Relaxed structures: amorphous Al44Hf34Zr12Si10 oxide

A learned potential made each cell by melting and quenching, and DFT then relaxed it at 0 K.

A cell of the glass, with its volume free (Al16Hf12O64Si4Zr4), relaxed in r2SCAN+rVV10:
100
Lattice="10.5083 0 0 0 10.5083 0 0 0 10.5083" pbc="T T T"
O 10.222 0.623 0.02
O 2.772 2.581 0.005
Zr 0.598 4.191 0.071
Al 6.88 9.245 0.269
O 6.976 5.07 0.575
O 8.056 2.382 0.734
O 9.709 5.457 0.824
O 5.884 0.125 0.939
O 1.84 5.604 0.877
Al 8.156 6.383 0.851
O 8.485 9.722 0.87
Al 6.37 1.813 1.125
O 0.657 2.553 1.289
O 2.131 0.473 1.351
Al 5.374 4.757 1.388
Si 4.501 7.657 1.393
O 6.034 8.261 1.559
O 5.095 2.966 1.692
O 0.686 8.415 1.653
Zr 9.419 1.413 1.866
Al 9.51 8.866 1.999
Hf 2.869 2.376 2.059
Al 2.062 9.413 2.13
O 4.59 6.216 2.191
O 8.855 7.266 2.191
O 3.758 8.866 2.183
Hf 0.442 6.334 2.364
O 6.672 1.396 2.974
Hf 5.642 10.014 2.956
O 4.135 1.113 3.061
O 6.403 4.579 3.084
O 0.592 4.591 3.225
O 9.594 10.186 3.16
O 3.657 3.962 3.321
O 9.336 2.522 3.473
O 2.154 6.954 3.47
O 1.833 2.051 3.784
Hf 5.45 2.779 3.857
O 1.848 9.576 3.904
Hf 3.613 5.812 4.096
O 7.091 9.402 4.21
O 10.381 7.372 4.309
Si 6.695 5.299 4.512
Hf 0.287 3.094 4.601
Hf 2.947 0.56 4.734
O 4.544 9.717 4.701
Al 1.458 8.095 4.824
O 8.121 5.833 4.905
O 5.499 6.398 4.866
Hf 9.23 9.963 5.162
O 4.254 2.148 5.376
Al 9.685 6.249 5.443
O 0.231 0.926 5.469
O 6.225 4.053 5.5
O 8.075 0.996 5.671
O 0.292 4.926 5.69
O 3.622 4.866 5.863
O 2.758 7.417 5.89
Zr 6.034 9.102 6.034
O 0.401 8.948 6.187
Al 3.473 3.242 6.48
O 8.135 8.702 6.502
O 1.726 2.991 6.585
O 2.684 0.499 6.687
O 9.635 2.904 6.654
O 5.93 0.18 7.042
Si 8.556 1.728 6.998
Hf 5.312 5.401 7.078
O 6.09 7.341 7.214
O 9.744 6.558 7.257
Hf 0.883 1.222 7.391
Si 3.066 7.602 7.498
Hf 0.369 4.345 7.622
Al 0.178 8.1 7.708
O 4.011 8.9 7.695
O 9.429 0.629 7.911
O 4.44 3.61 7.907
O 7.421 2.286 8.008
O 3.815 6.295 8.145
Zr 7.9 7.33 8.1
O 7.034 5.224 8.216
Al 3.388 10.439 8.202
O 1.713 7.723 8.35
Al 6.159 1.012 8.58
O 4.393 1.122 8.925
O 9.527 8.629 8.872
O 1.806 0.18 8.965
O 0.737 2.582 8.951
O 1.698 5.029 8.951
O 9.463 4.319 9.116
O 7.243 10.23 9.286
Al 9.077 10.217 9.537
Al 4.263 2.944 9.572
Hf 7.59 3.798 9.553
O 6.001 2.485 9.933
Al 3.075 5.874 9.917
O 7.498 7.532 10.101
Al 1.37 1.267 10.353
O 4.343 4.655 10.376
O 3.834 7.402 10.49

A cell of the glass, with its volume free (Al16Hf12O64Si3Zr5), relaxed in r2SCAN+rVV10:
100
Lattice="10.5824 0 0 0 10.5824 0 0 0 10.5824" pbc="T T T"
O 3.756 8.41 0.058
O 9.248 8.632 0.067
O 5.394 2.856 0.334
O 6.595 0.812 0.677
O 1.368 5.099 0.702
O 1.385 7.749 0.653
O 6.233 8.251 0.717
Al 7.161 2.675 0.76
Al 2.098 3.475 0.858
Al 2.407 9.333 0.937
Zr 7.682 9.611 0.886
O 6.905 4.694 1.124
O 0.404 2.537 1.208
O 4.309 6.414 1.287
Hf 4.818 4.474 1.457
O 0.788 10.005 1.479
Zr 4.692 1.135 1.617
Zr 0.193 6.382 1.779
O 9.542 4.62 1.992
O 3.279 2.983 2.103
Si 8.052 5.271 2.115
O 3.59 10.013 2.071
O 8.093 2.521 2.278
O 8.425 6.865 2.251
Hf 4.799 8.208 2.356
O 8.753 10.16 2.494
Al 9.838 2.844 2.63
O 6.097 9.923 2.781
O 5.523 2.543 2.924
Al 10.478 10.32 2.908
O 1.372 6.105 3.252
O 4.317 5.047 3.38
O 10.437 1.347 3.586
O 7.362 5.001 3.612
O 5.982 7.145 3.598
O 3.23 7.773 3.747
Al 7.52 10.205 3.808
O 0.328 8.98 3.946
Al 7.726 7.099 4.019
Hf 7.152 2.922 4.184
Al 4.01 3.322 4.154
Al 2.914 5.951 4.244
O 9.482 3.478 4.341
Al 5.638 5.594 4.613
O 8.014 8.747 4.603
O 7.823 1.07 4.736
O 9.314 6.597 4.706
Al 1.956 8.667 4.651
O 3.675 1.775 4.87
O 2.552 4.273 4.882
O 5.532 3.811 5.092
O 2.463 10.131 5.358
Hf 9.775 1.783 5.577
O 4.293 6.168 5.734
Hf 9.754 8.358 5.719
Si 2.702 1.017 5.882
O 6.977 6.11 5.858
O 1.175 7.686 5.906
O 1.301 1.959 6.019
Hf 9.006 5.059 5.959
O 7.881 3.353 6.071
O 10.07 10.395 6.151
Al 1.812 3.677 6.34
O 0.192 4.296 6.674
O 9.952 6.742 7.338
O 8.437 8.777 7.303
Zr 5.473 5.964 7.417
O 3.266 0.974 7.452
O 8.903 1.665 7.475
O 2.919 3.685 7.675
Al 1.211 7.592 7.688
O 2.742 8.385 7.845
O 8.504 4.888 8.006
Hf 7.444 3.055 8.125
Hf 9.27 10.422 8.109
O 5.647 4.175 8.224
O 5.906 1.695 8.299
O 0.081 8.792 8.614
O 1.55 6.151 8.691
Hf 3.39 9.947 8.68
Hf 10.475 4.946 8.752
O 6.767 7.087 8.814
O 5.35 9.42 8.787
Zr 4.088 2.761 8.928
Hf 8.719 7.431 8.905
O 4.376 6.604 8.988
O 0.054 3.079 9.186
Al 6.048 0.373 9.436
O 7.705 10.25 9.427
Al 5.394 7.906 9.736
O 10.291 0.579 9.862
O 8.086 2.798 9.926
O 1.93 10.041 9.976
O 4.332 0.752 10.134
O 9.652 6.115 10.144
Si 0.513 1.955 10.221
O 2.16 2.186 10.166
Hf 2.827 6.437 10.299
O 3.512 4.387 10.429
Al 0.282 9.423 10.362

A cell of the glass, with its volume free (Al16Hf13O66Si4Zr4), relaxed in r2SCAN+rVV10:
103
Lattice="10.7663 0 0 0 10.7663 0 0 0 10.7663" pbc="T T T"
O 4.098 2.102 0.275
Al 2.824 3.516 0.315
O 0.901 8.816 0.392
O 6.672 9 0.382
O 1.212 2.807 0.527
O 9.003 7.261 0.719
O 8.227 0.829 0.799
O 3.768 8.018 0.841
Si 10.114 8.459 0.928
Hf 4.093 5.965 1.007
Zr 3.964 0.408 1.447
Al 6.947 2.164 1.424
Hf 10.255 3.425 1.384
Hf 7.301 7.427 1.615
O 3.602 4.145 1.802
O 6.061 5.871 1.868
O 5.989 0.698 2.013
O 8.29 3.304 1.967
Hf 2.097 8.276 2.044
O 9.579 9.601 2.037
Si 9.193 0.393 2.053
O 10.461 1.41 2.196
O 2.193 10.308 2.185
O 0.198 7.541 2.274
O 5.96 3.096 2.635
O 10.509 4.84 2.612
O 3.023 6.52 2.646
O 3.336 1.686 2.921
O 4.57 9.796 3.041
O 7.159 8.675 3.23
Hf 7.234 4.557 3.308
O 8.267 6.399 3.251
O 8.324 0.576 3.46
Hf 4.18 3.396 3.521
Al 10.356 6.366 3.489
Zr 1.395 0.885 3.642
Hf 6.373 10.452 3.784
O 2.387 8.34 4.121
O 1.084 2.654 4.449
Al 2.719 6.57 4.439
Al 3.607 9.486 4.489
O 5.621 4.617 4.607
O 3.061 4.78 4.625
Al 8.101 7.868 4.566
O 0.097 10.588 4.593
O 0.971 5.955 4.755
O 8.095 3.82 4.926
O 9.758 7.393 4.875
Al 9.256 0.194 4.989
O 2.876 0.184 5.142
O 6.311 1.23 5.322
O 8.189 9.63 5.445
O 3.883 2.73 5.55
O 5.122 9.653 5.479
Hf 1.295 4.116 5.687
O 4.093 6.856 5.652
O 7.029 7.47 5.873
Zr 4.403 0.984 6.217
O 9.145 1.474 6.179
Hf 7.472 2.67 6.291
Hf 4.477 4.775 6.276
O 10.255 4.685 6.523
Zr 10.602 6.779 6.678
O 1.574 7.749 6.669
Hf 5.415 7.966 6.81
O 2.643 4.697 7.15
Al 8.178 9.103 7.195
O 5.736 3.219 7.362
O 9.363 7.913 7.571
O 5.446 6.043 7.677
O 3.798 9.082 7.778
Al 9.686 1.406 7.944
O 0.419 2.622 7.914
Si 2.41 8.148 7.963
O 8.693 10.613 8.047
O 3.892 1.062 8.132
O 8.575 2.976 8.144
O 6.692 8.938 8.214
Al 10.277 4.131 8.291
O 0.504 5.557 8.596
O 1.609 9.398 8.679
O 2.918 6.885 8.774
Al 2.234 5.213 8.923
Al 3.168 10.45 9.017
O 6.425 0.919 9.201
Si 5.884 5.664 9.203
Hf 5.102 2.432 9.317
O 2.601 3.28 9.283
O 7.432 5.291 9.266
O 10.485 0.961 9.492
Al 1.23 2.069 9.558
Al 8.02 3.732 9.724
O 4.895 4.52 9.782
Hf 7.68 10.302 9.821
Al 0.5 10.135 9.923
O 2.018 0.531 10.095
O 9.703 3.884 10.189
O 5.499 6.914 10.184
O 9.58 9.431 10.314
O 4.333 10.133 10.307
Al 5.053 8.582 10.528
O 6.76 2.93 10.594
O 2.517 5.308 10.72

A cell of the glass, with its volume free (Al16Hf12O64Si4Zr4), relaxed in r2SCAN+rVV10:
100
Lattice="10.5408 0 0 0 10.5408 0 0 0 10.5408" pbc="T T T"
O 10.422 1.848 0.046
O 8.249 4.17 0.021
Al 1.507 6.087 0.044
O 5.301 4.264 0.099
O 4.022 10.128 0.101
Al 5.079 6.081 0.239
O 9.196 6.642 0.275
O 2.225 7.653 0.436
Zr 6.385 0.4 0.603
O 2.835 1.917 0.847
O 1.243 10.472 1.031
O 3.66 5.71 1.421
Al 0.873 1.65 1.619
O 7.449 2.136 1.644
Hf 6.588 3.961 1.594
Al 9.575 9.899 1.636
O 0.797 5.996 1.726
Hf 3.007 3.737 1.772
O 6.226 5.997 1.777
Al 9.751 6.875 1.876
Zr 3.198 0.033 2.007
O 7.781 9.986 1.984
O 1.01 3.319 2.203
O 5.282 0.2 2.375
O 9.951 0.897 2.513
O 10.044 8.471 2.545
O 4.864 3.111 2.594
Hf 2.695 6.969 2.688
O 3.216 8.816 2.825
Al 8.644 1.966 2.927
O 2.008 1.142 3.276
O 9.199 6.093 3.344
O 9.196 3.53 3.409
Hf 0.354 4.749 3.53
O 6.803 4.317 3.565
Al 6.105 6.24 3.579
O 2.469 4.595 3.733
Zr 6.584 9.884 3.679
O 6.596 7.945 3.823
O 4.345 6.366 3.963
O 1.217 6.758 4.105
O 7.578 1.232 4.181
Hf 5.703 2.736 4.467
Al 1.162 0.724 4.731
Al 8.288 4.683 4.663
Hf 10.272 8.023 4.682
O 4.914 0.965 5.027
Al 3.591 5.168 5.022
O 8.57 9.429 4.994
O 0.879 9.588 5.028
O 6.983 5.926 5.211
O 10.165 1.46 5.381
O 9.988 4.798 5.414
Al 8.637 0.58 5.471
O 4.557 3.813 5.468
O 7.637 3.287 5.776
O 3.527 9.299 5.807
O 6.138 9.579 5.837
O 9.111 7.102 6.033
Zr 7.205 7.741 6.034
Si 4.718 10.338 6.169
O 1.937 0.939 6.336
O 3.225 5.877 6.596
O 0.819 7.701 6.671
O 7.888 1.008 7.042
Hf 1.931 9.335 6.958
O 1.113 4.024 7.072
Hf 10.488 5.892 7.142
Hf 0.535 2.076 7.256
Si 7.849 2.687 7.265
O 5.535 7.301 7.466
O 4.486 0.26 7.706
Si 4.021 6.725 7.733
O 7.764 8.413 7.947
O 10.338 0.253 8.149
O 9.276 2.866 8.114
O 6.793 3.35 8.222
O 3.13 8.027 8.181
O 4.007 2.985 8.352
O 8.97 5.598 8.369
Hf 2.465 4.259 8.56
O 1.753 2.166 8.818
Hf 8.435 10.137 8.756
O 1.122 5.941 8.866
O 4.039 5.646 8.967
O 2.064 10.026 9.049
Al 6.341 7.913 9.074
Al 5.452 3.27 9.221
Hf 3.504 1.137 9.264
O 6.821 6.302 9.735
O 7.885 1.236 9.801
Si 8.332 5.703 9.834
Al 0.557 0.165 9.885
Al 8.978 2.611 9.947
Al 3.274 8.615 9.918
O 6.784 9.47 9.873
O 5.313 1.755 10.116
O 4.86 7.742 10.151
O 9.64 9.707 10.377
O 2.132 4.383 10.525

A cell of the glass, with its volume free (Al16Hf12O64Si3Zr5), relaxed in r2SCAN+rVV10:
100
Lattice="10.6273 0 0 0 10.6273 0 0 0 10.6273" pbc="T T T"
O 5.447 1.191 0.047
Al 7.24 1.224 0.037
O 3.216 0.052 0.116
O 7.092 3.361 0.257
O 0.129 9.634 0.258
O 2.469 2.634 0.514
O 5.01 8.155 0.644
Al 1.843 9.595 0.627
Hf 0.39 3.469 0.84
O 8.016 7.749 0.751
Al 3.339 4.285 0.87
O 3.974 5.941 0.949
Al 8.192 4.535 0.962
Hf 9.015 9.664 1.193
O 8.294 0.996 1.459
Hf 3.823 1.419 1.704
O 1.719 4.748 1.82
O 0.404 1.786 1.882
O 4.559 3.404 1.914
O 9.298 3.687 2.034
O 7.077 5.454 1.951
Al 4.485 7.206 2.081
O 2.164 10 2.337
Al 7.549 7.195 2.434
O 5.23 0.325 2.542
Al 8.641 2.199 2.659
Al 5.994 4.155 2.651
O 7.922 8.992 2.925
O 2.97 7.333 2.961
O 10.183 9.897 2.979
O 5.884 7.59 3.076
O 7.027 2.816 3.224
O 2.816 1.814 3.371
Hf 0.824 0.851 3.51
O 9.009 6.843 3.498
Zr 1.543 5.832 3.557
Al 2.301 8.843 3.73
Zr 6.108 9.674 3.657
O 5.477 5.063 4.048
Al 9.734 8.491 3.979
O 9.601 1.834 4.058
O 0.803 7.744 4.088
O 4.022 9.229 4.422
O 7.305 0.465 4.585
O 10.558 4.954 4.633
O 2.702 4.783 4.664
O 1.547 10.051 4.917
Al 8.931 5.777 4.96
Hf 3.12 2.877 5.085
O 1.203 2.137 5.259
Zr 7.03 2.433 5.282
O 8.251 4.104 5.334
Si 5.775 5.993 5.295
O 7.302 6.591 5.418
O 5.141 2.919 5.547
Hf 10.13 3.154 5.516
O 4.544 7.001 5.646
O 9.166 8.912 5.633
Si 4.548 8.608 5.849
O 6.108 9.122 5.83
O 3.597 1.135 6.129
O 8.793 1.648 6.465
Hf 7.676 10.357 6.451
O 9.363 6.238 6.747
Hf 2.22 10.456 6.712
O 5.924 5.337 6.814
O 6.316 1.065 6.939
O 3.619 9.055 7.053
Al 4.811 1.983 7.227
O 3.106 3.535 7.258
Al 7.521 6.136 7.309
O 10.408 3.377 7.511
Hf 9.749 8.247 7.483
O 1.083 8.854 7.618
O 1.197 1.058 7.926
O 9.125 10.129 7.958
Hf 4.341 5.012 8.146
O 5.642 3.273 8.21
O 7.752 7.736 8.176
Hf 9.811 1.434 8.303
O 7.985 4.817 8.47
O 3.847 1.234 8.604
O 3.002 6.523 8.586
Zr 10.111 5.078 8.697
Al 1.701 7.673 8.802
O 0.07 6.995 8.883
Zr 2.143 2.707 9.018
Al 7.098 3.42 9.104
O 5.278 9.621 9.107
O 8 1.874 9.154
O 5.456 6.568 9.242
O 1.195 4.431 9.579
Si 4.506 0.246 9.717
O 3.767 4.095 9.766
O 0.108 2.202 9.893
Hf 6.612 8.279 9.908
Al 3.952 7.1 10.155
O 2.426 8.177 10.338
O 7.586 10.066 10.36
O 9.565 4.928 10.609

A cell of the glass, with its volume free (Al16Hf13O66Si4Zr4), relaxed in r2SCAN+rVV10:
103
Lattice="10.638 0 0 0 10.638 0 0 0 10.638" pbc="T T T"
O 5.838 7.765 0.04
Hf 5.492 3.627 0.087
Al 5.313 9.453 0.084
O 4.203 1.718 0.183
O 2.648 8.514 0.35
Hf 8.496 2.08 0.437
O 9.36 6.133 0.388
Al 2.701 6.753 0.642
O 10.56 9.167 0.621
O 6.616 10.504 0.568
Hf 7.494 6.625 0.741
O 0.034 1.801 0.884
Zr 0.014 4.388 0.863
O 1.067 6.237 0.99
O 6.534 2.383 1.251
Hf 2.532 2.386 1.382
O 3.961 3.991 1.425
O 8.251 8.353 1.351
O 6.369 5.097 1.531
O 4.478 10.026 1.496
O 8.719 0.463 1.73
Al 5.408 0.968 1.667
O 8.867 3.717 1.767
O 2.059 0.439 1.859
Hf 10.271 7.537 1.864
Hf 0.038 0.163 1.992
O 3.765 6.779 1.994
Al 2.902 9.462 2.001
Al 7.458 9.861 2.044
O 1.235 3.587 2.437
O 1.31 8.64 2.585
O 4.131 1.808 2.772
O 8.423 6.248 2.806
Hf 4.57 5.258 2.894
Al 7.774 4.528 2.976
O 6.484 0.442 3.105
O 6.792 8.586 3.44
O 9.602 8.518 3.647
O 3.666 9.05 3.632
O 1.077 6.101 3.708
O 10.239 0.638 3.976
Al 1.484 4.41 3.972
O 6.272 4.987 3.983
Al 8.113 7.543 4.036
O 3.291 3.905 4.093
Si 3.917 2.376 4.281
Zr 2.214 7.683 4.271
Al 5.306 9.147 4.269
O 8.157 3.488 4.443
O 3.849 6.339 4.48
Al 6.55 1.068 4.752
O 5.464 2.549 4.883
Al 10.275 9.704 4.865
O 2.868 1.5 5.06
O 0.457 3.616 5.093
O 1.353 9.477 5.089
Zr 9.742 2.27 5.293
Al 6.578 3.976 5.418
O 5.503 10.5 5.411
O 8.09 6.724 5.566
O 5.235 8.166 5.748
O 7.944 1.146 5.822
Al 2.095 0.215 5.917
O 9.165 9.303 6.098
O 2.298 7.401 6.285
Hf 4.334 6.488 6.401
O 0.495 0.826 6.497
O 10.54 6.562 6.539
O 5.785 5.145 6.716
O 7.114 3.227 6.918
Si 8.957 6.593 6.9
O 2.756 5.371 7.226
O 3.267 10.445 7.166
Zr 5.198 9.61 7.302
O 9.704 2.701 7.378
Si 1.359 6.442 7.357
Si 8.847 9.255 7.662
O 5.499 1.116 7.825
O 8.516 5.227 7.757
Hf 7.453 1.51 7.872
O 7.389 9.972 7.901
Al 6.813 4.482 8.12
O 4.82 7.596 8.075
O 8.634 7.694 8.066
O 2.043 2.375 8.181
Al 9.839 4.191 8.305
O 0.701 5.06 8.33
Hf 0.226 1.233 8.429
O 10.204 9.798 8.448
O 1.402 7.443 8.652
Hf 3.721 1.203 8.809
O 4.403 3.358 8.943
Hf 2.588 4.199 8.857
O 8.93 1.139 9.303
O 4.528 9.957 9.285
O 7.107 3.041 9.421
O 1.78 0.29 9.47
Al 5.023 6.716 9.527
O 6.282 5.458 9.557
Hf 1.168 9.056 9.693
O 9.723 3.552 9.91
O 3.534 5.882 9.969
O 1.751 3.626 10.581
